Relaxed surfaces of FeTe4CuAlAg (Pmm2)

Miller indices refer to the conventional cell with roughly a = 4.2 Å, b = 4.2 Å, c = 12.4 Å. A slab's termination, or an adsorbate's site, needn't be the most stable one. Unless it was free, the lattice is the bulk crystal's, which may come from another functional.

A (001) slab (2 Ag, 2 Al, 2 Cu, 2 Fe and 8 Te atoms), relaxed in r2SCAN+rVV10 with the first 6 atoms held:
16
Lattice="6.0088 0 0 0.033 6.0087 0 0 0 26.7988" pbc="T T F"
Te 4.515 1.502 11.857
Te 1.527 4.507 11.857
Cu 3.004 0 13.274
Cu 0.016 3.004 13.274
Te 1.51 1.502 14.7
Te 4.531 4.507 14.7
Te 1.267 1.747 8.834
Te 4.775 4.262 8.834
Ag 3.004 0 9.913
Fe 0 0 10.274
Fe 3.021 3.004 10.272
Al 0 0 16.294
Al 3.021 3.004 16.293
Te 4.239 1.228 17.872
Te 1.803 4.781 17.872
Ag 0.016 3.004 18.288

A (001) slab (2 Ag, 2 Al, 2 Cu, 2 Fe and 8 Te atoms, net moment 0.6 μB), relaxed in r2SCAN+rVV10 with the first 8 atoms held:
16
Lattice="6.0088 0 0 0.033 6.0087 0 0 0 25.0362" pbc="T T F"
Fe 0 0 10.375
Fe 3.021 3.004 10.375
Te 4.515 1.502 11.857
Te 1.527 4.507 11.857
Cu 3.004 0 13.274
Cu 0.016 3.004 13.274
Te 1.51 1.502 14.7
Te 4.531 4.507 14.7
Ag 3.004 0 7.361
Ag 0.016 3.004 7.361
Te 1.5 1.492 8.902
Te 4.542 4.517 8.902
Al 0 0 16.331
Al 3.021 3.004 16.331
Te 4.515 1.502 17.872
Te 1.527 4.506 17.872

A (103) slab (8 Ag, 8 Al, 8 Cu, 8 Fe and 32 Te atoms), relaxed in r2SCAN+rVV10 with the first 22 atoms held:
64
Lattice="8.4744 0 0 4.2372 17.8073 0 0 0 26.0595" pbc="T T F"
Ag 2.119 1.832 11.067
Ag 6.356 1.832 11.067
Te 6.356 16.883 11.285
Te 10.593 16.883 11.285
Fe 4.237 5.572 11.862
Fe 8.474 5.572 11.862
Te 4.237 3.05 12.322
Te 8.474 3.05 12.322
Cu 6.356 9.12 12.46
Cu 10.593 9.12 12.46
Te 2.119 6.604 12.927
Te 6.356 6.604 12.927
Al 4.237 12.74 13.133
Al 8.474 12.74 13.133
Te 4.237 10.113 13.484
Te 8.474 10.113 13.484
Ag 6.356 16.581 14.033
Ag 10.593 16.581 14.033
Te 6.356 13.825 14.251
Te 10.593 13.825 14.251
Fe 4.237 2.514 14.829
Fe 8.474 2.514 14.829
Te 4.237 16.368 7.611
Te 8.474 16.361 7.611
Te 2.121 2.52 8.166
Te 6.354 2.52 8.166
Al 4.237 0.964 8.318
Al 8.474 0.97 8.321
Te 4.237 6.234 9.393
Te 8.474 6.234 9.393
Te 6.355 9.463 9.846
Te 10.594 9.463 9.846
Al 4.237 15.799 10.124
Al 8.474 15.798 10.124
Ag 2.119 4.595 10.206
Ag 6.355 4.595 10.206
Cu 6.356 11.897 10.221
Cu 10.593 11.897 10.221
Te 4.237 13.175 10.492
Te 8.474 13.173 10.492
Fe 4.237 8.335 11.009
Fe 8.474 8.337 11.006
Te 4.237 17.796 15.284
Te 8.474 17.796 15.283
Cu 2.119 6.329 15.469
Cu 6.356 6.329 15.469
Te 2.119 3.642 15.783
Te 6.356 3.642 15.783
Al 4.237 9.619 16.224
Al 8.474 9.62 16.224
Cu 2.119 1.154 16.47
Cu 6.356 1.154 16.47
Te 4.237 7.065 16.599
Te 8.474 7.065 16.599
Ag 6.355 13.472 17.107
Ag 10.593 13.472 17.107
Te 6.356 10.688 17.349
Te 10.593 10.688 17.349
Fe 4.237 17.309 17.876
Fe 8.474 17.308 17.876
Te 4.237 14.805 18.212
Te 8.474 14.804 18.212
Te 2.119 0.522 18.923
Te 6.356 0.522 18.923

A (011) slab (6 Ag, 6 Al, 6 Cu, 6 Fe and 24 Te atoms), relaxed in r2SCAN+rVV10 with the first 20 atoms held:
48
Lattice="8.5211 0 0 -4.2605 13.1029 0 0 0 26.0079" pbc="T T F"
Ag -2.13 8.039 10.789
Ag 2.13 8.039 10.789
Te 2.13 2.719 11.21
Te 6.391 2.719 11.21
Al 0 4.212 11.72
Al 4.261 4.212 11.72
Te 0 12.446 12.295
Te 4.261 12.446 12.295
Cu 2.13 0.684 12.753
Cu 6.391 0.684 12.753
Te -2.13 9.009 13.359
Te 2.13 9.009 13.359
Fe 0 10.358 13.82
Fe 4.261 10.358 13.82
Te 0 5.001 14.228
Te 4.261 5.001 14.228
Ag -2.13 6.669 14.798
Ag 2.13 6.669 14.798
Te 2.13 1.348 15.219
Te 6.391 1.348 15.219
Te 2.13 4.17 6.751
Te 6.391 4.17 6.751
Al 0 4.089 8.294
Al 4.261 4.089 8.294
Te 0 0.854 8.372
Te 4.261 0.854 8.372
Cu 2.13 2.361 8.631
Cu 6.391 2.361 8.631
Te -2.13 10.423 9.291
Te 2.13 10.423 9.291
Fe 0 11.789 9.742
Fe 4.261 11.789 9.742
Te 0 6.169 10.046
Te 4.261 6.169 10.046
Cu -2.13 11.797 14.851
Cu 2.13 11.797 14.851
Al 0 2.839 15.796
Al 4.261 2.839 15.796
Fe 0 8.523 15.937
Fe 4.261 8.523 15.937
Te 0 11.139 16.227
Te 4.261 11.139 16.227
Te -2.13 7.905 17.366
Te 2.13 7.905 17.366
Ag 2.13 5.173 17.492
Ag 6.391 5.173 17.492
Te 0 3.626 18.223
Te 4.261 3.626 18.223

A (100) slab (6 Ag, 6 Al, 6 Cu, 6 Fe and 24 Te atoms), relaxed in r2SCAN+rVV10 with the first 24 atoms held:
48
Lattice="8.4744 0 0 0 12.3988 0 0 0 27.1816" pbc="T T F"
Te 2.119 1.478 11.461
Te 6.356 1.478 11.461
Al 0 5.899 11.461
Al 4.237 5.899 11.461
Te 2.119 7.457 11.461
Te 6.356 7.457 11.461
Fe 0 12.394 11.461
Fe 4.237 12.394 11.461
Cu 2.119 2.895 13.591
Cu 6.356 2.895 13.591
Te 0 4.321 13.591
Te 4.237 4.321 13.591
Ag 2.119 9.219 13.591
Ag 6.356 9.219 13.591
Te 0 10.968 13.591
Te 4.237 10.968 13.591
Te 2.119 1.478 15.721
Te 6.356 1.478 15.721
Al 0 5.899 15.721
Al 4.237 5.899 15.721
Te 2.119 7.457 15.721
Te 6.356 7.457 15.721
Fe 0 12.394 15.721
Fe 4.237 12.394 15.721
Te 2.119 1.41 7.319
Te 6.356 1.41 7.319
Fe 0 1.415 8.861
Fe 4.237 1.415 8.861
Cu 2.119 2.997 9.33
Cu 6.356 2.997 9.33
Te 0 4.456 9.275
Te 4.237 4.456 9.275
Te 0 11.148 9.253
Te 4.237 11.148 9.253
Ag 2.119 10.354 10.914
Ag 6.356 10.354 10.914
Cu 2.119 3.544 17.17
Cu 6.356 3.544 17.17
Te 0 10.825 17.73
Te 4.237 10.825 17.73
Te 0 4.664 18.022
Te 4.237 4.664 18.022
Ag 2.119 9.019 18.017
Ag 6.356 9.019 18.017
Al 0 7.24 18.977
Al 4.237 7.24 18.977
Te 2.119 7.651 20.479
Te 6.356 7.651 20.479

A (101) slab (6 Ag, 6 Al, 6 Cu, 6 Fe and 24 Te atoms, net moment 0.4 μB), relaxed in r2SCAN+rVV10 with the first 16 atoms held:
48
Lattice="8.4744 0 0 4.2372 13.1104 0 0 0 25.9557" pbc="T T F"
Cu 2.119 0.661 11.229
Cu 6.356 0.661 11.229
Te 4.237 2.01 11.693
Te 8.474 2.01 11.693
Fe 4.237 10.337 12.302
Fe 8.474 10.337 12.302
Te 6.356 11.739 12.784
Te 10.593 11.739 12.784
Ag 6.356 6.642 13.285
Ag 10.593 6.642 13.285
Te 4.237 8.296 13.853
Te 8.474 8.296 13.853
Al 4.237 2.81 14.22
Al 8.474 2.81 14.22
Te 2.119 4.283 14.726
Te 6.356 4.283 14.726
Te 4.237 3.386 7.666
Te 8.474 3.432 7.662
Cu 2.105 2.203 8.213
Cu 6.369 2.203 8.213
Te 6.36 12.883 8.776
Te 10.589 12.883 8.776
Te 8.474 9.748 9.81
Te 4.237 9.755 9.819
Al 4.237 4.225 10.08
Al 8.474 4.237 10.083
Fe 4.237 12.338 10.237
Fe 8.474 12.339 10.309
Te 2.123 5.735 10.59
Te 6.351 5.735 10.59
Ag 6.366 8.592 11.234
Ag 10.583 8.592 11.234
Cu 6.389 12.376 15.324
Cu 10.56 12.376 15.324
Te 8.474 0.686 15.775
Te 4.237 0.773 15.849
Fe 8.474 8.81 16.432
Fe 4.237 8.879 16.408
Te 6.376 10.277 16.793
Te 10.573 10.277 16.793
Ag 2.325 4.905 17.448
Ag 6.149 4.905 17.448
Te 8.474 6.564 17.596
Al 4.237 2.727 17.685
Al 8.474 2.276 17.855
Te 4.237 6.825 17.91
Te 2.113 2.749 19.259
Te 6.362 2.749 19.259

A (100) slab (12 Ag, 12 Al, 12 Cu, 12 Fe and 48 Te atoms), relaxed in r2SCAN+rVV10 with the first 48 atoms held:
96
Lattice="8.4744 0 0 0 24.7976 0 0 0 27.1816" pbc="T T F"
Te 2.119 1.478 11.461
Te 6.356 1.478 11.461
Al 0 5.899 11.461
Al 4.237 5.899 11.461
Te 2.119 7.457 11.461
Te 6.356 7.457 11.461
Fe 0 12.394 11.461
Fe 4.237 12.394 11.461
Te 2.119 13.877 11.461
Te 6.356 13.877 11.461
Al 0 18.298 11.461
Al 4.237 18.298 11.461
Te 2.119 19.856 11.461
Te 6.356 19.856 11.461
Fe 0 24.793 11.461
Fe 4.237 24.793 11.461
Cu 2.119 2.895 13.591
Cu 6.356 2.895 13.591
Te 0 4.321 13.591
Te 4.237 4.321 13.591
Ag 2.119 9.219 13.591
Ag 6.356 9.219 13.591
Te 0 10.968 13.591
Te 4.237 10.968 13.591
Cu 2.119 15.294 13.591
Cu 6.356 15.294 13.591
Te 0 16.72 13.591
Te 4.237 16.72 13.591
Ag 2.119 21.618 13.591
Ag 6.356 21.618 13.591
Te 0 23.367 13.591
Te 4.237 23.367 13.591
Te 2.119 1.478 15.721
Te 6.356 1.478 15.721
Al 0 5.899 15.721
Al 4.237 5.899 15.721
Te 2.119 7.457 15.721
Te 6.356 7.457 15.721
Fe 0 12.394 15.721
Fe 4.237 12.394 15.721
Te 2.119 13.877 15.721
Te 6.356 13.877 15.721
Al 0 18.298 15.721
Al 4.237 18.298 15.721
Te 2.119 19.856 15.721
Te 6.356 19.856 15.721
Fe 0 24.793 15.721
Fe 4.237 24.793 15.721
Te 2.119 7.606 6.696
Te 6.356 7.606 6.696
Te 2.119 1.425 7.331
Te 6.356 1.425 7.331
Al 0 7.109 8.162
Al 4.237 7.109 8.162
Fe 0 1.16 8.854
Fe 4.237 1.16 8.854
Ag 2.119 9.004 9.141
Ag 6.356 9.004 9.141
Te 0 4.587 9.224
Te 4.237 4.587 9.224
Te 0 16.997 9.235
Te 4.237 16.997 9.235
Cu 2.119 3.014 9.312
Cu 6.356 3.014 9.312
Te 0 23.395 9.314
Te 4.237 23.395 9.314
Te 0 10.801 9.479
Te 4.237 10.801 9.479
Cu 2.119 15.89 9.973
Cu 6.356 15.89 9.973
Ag 2.119 22.723 10.989
Ag 6.356 22.723 10.989
Ag 2.119 10.324 16.193
Ag 6.356 10.324 16.193
Cu 2.119 3.491 17.209
Cu 6.356 3.491 17.209
Te 0 23.2 17.702
Te 4.237 23.2 17.702
Te 0 4.598 17.947
Te 4.237 4.598 17.947
Te 0 10.997 17.868
Te 4.237 10.997 17.868
Cu 2.119 15.413 17.869
Cu 6.356 15.413 17.869
Te 0 16.986 17.958
Te 4.237 16.986 17.958
Ag 2.119 21.402 18.041
Ag 6.356 21.402 18.041
Fe 0 13.559 18.328
Fe 4.237 13.559 18.328
Al 0 19.508 19.019
Al 4.237 19.508 19.019
Te 2.119 13.824 19.851
Te 6.356 13.824 19.851
Te 2.119 20.004 20.485
Te 6.356 20.004 20.485

A (010) slab (12 Ag, 12 Al, 12 Cu, 12 Fe and 48 Te atoms), relaxed in r2SCAN+rVV10 with the first 48 atoms held:
96
Lattice="8.5211 0 0 0 24.7976 0 0 0 27.1116" pbc="T T F"
Te 0 1.478 11.437
Te 4.261 1.478 11.437
Cu 2.13 2.895 11.437
Cu 6.391 2.895 11.437
Te 0 7.457 11.437
Te 4.261 7.457 11.437
Ag 2.13 9.219 11.437
Ag 6.391 9.219 11.437
Te 0 13.877 11.437
Te 4.261 13.877 11.437
Cu 2.13 15.294 11.437
Cu 6.391 15.294 11.437
Te 0 19.856 11.437
Te 4.261 19.856 11.437
Ag 2.13 21.618 11.437
Ag 6.391 21.618 11.437
Te 2.13 4.321 13.556
Te 6.391 4.321 13.556
Al 0 5.899 13.556
Al 4.261 5.899 13.556
Te 2.13 10.968 13.556
Te 6.391 10.968 13.556
Fe 0 12.394 13.556
Fe 4.261 12.394 13.556
Te 2.13 16.72 13.556
Te 6.391 16.72 13.556
Al 0 18.298 13.556
Al 4.261 18.298 13.556
Te 2.13 23.367 13.556
Te 6.391 23.367 13.556
Fe 0 24.793 13.556
Fe 4.261 24.793 13.556
Te 0 1.478 15.674
Te 4.261 1.478 15.674
Cu 2.13 2.895 15.674
Cu 6.391 2.895 15.674
Te 0 7.457 15.674
Te 4.261 7.457 15.674
Ag 2.13 9.219 15.674
Ag 6.391 9.219 15.674
Te 0 13.877 15.674
Te 4.261 13.877 15.674
Cu 2.13 15.294 15.674
Cu 6.391 15.294 15.674
Te 0 19.856 15.674
Te 4.261 19.856 15.674
Ag 2.13 21.618 15.674
Ag 6.391 21.618 15.674
Te 0 7.411 7.231
Te 4.261 7.411 7.231
Te 0 1.689 7.412
Te 4.261 1.689 7.412
Cu 2.13 0.543 7.953
Cu 6.391 0.543 7.953
Ag 2.13 8.643 8.388
Ag 6.391 8.643 8.388
Te 2.13 16.575 9.072
Te 6.391 16.575 9.072
Te 2.13 23.121 9.13
Te 6.391 23.121 9.13
Te 2.13 4.297 9.307
Te 6.391 4.297 9.307
Al 0 5.854 9.273
Al 4.261 5.854 9.273
Fe 0 24.683 9.283
Fe 4.261 24.683 9.283
Te 2.13 11.185 9.374
Te 6.391 11.185 9.374
Al 0 17.643 10.12
Al 4.261 17.643 10.12
Fe 0 11.301 10.906
Fe 4.261 11.301 10.906
Fe 0 23.7 16.206
Fe 4.261 23.7 16.206
Al 0 5.244 16.992
Al 4.261 5.244 16.992
Te 2.13 23.584 17.737
Te 6.391 23.584 17.737
Fe 0 12.284 17.829
Fe 4.261 12.284 17.829
Te 2.13 16.696 17.805
Te 6.391 16.696 17.805
Al 0 18.253 17.839
Al 4.261 18.253 17.839
Te 2.13 4.176 18.039
Te 6.391 4.176 18.039
Te 2.13 10.722 17.981
Te 6.391 10.722 17.981
Ag 2.13 21.042 18.724
Ag 6.391 21.042 18.724
Cu 2.13 12.942 19.159
Cu 6.391 12.942 19.159
Te 0 14.088 19.7
Te 4.261 14.088 19.7
Te 0 19.81 19.88
Te 4.261 19.81 19.88
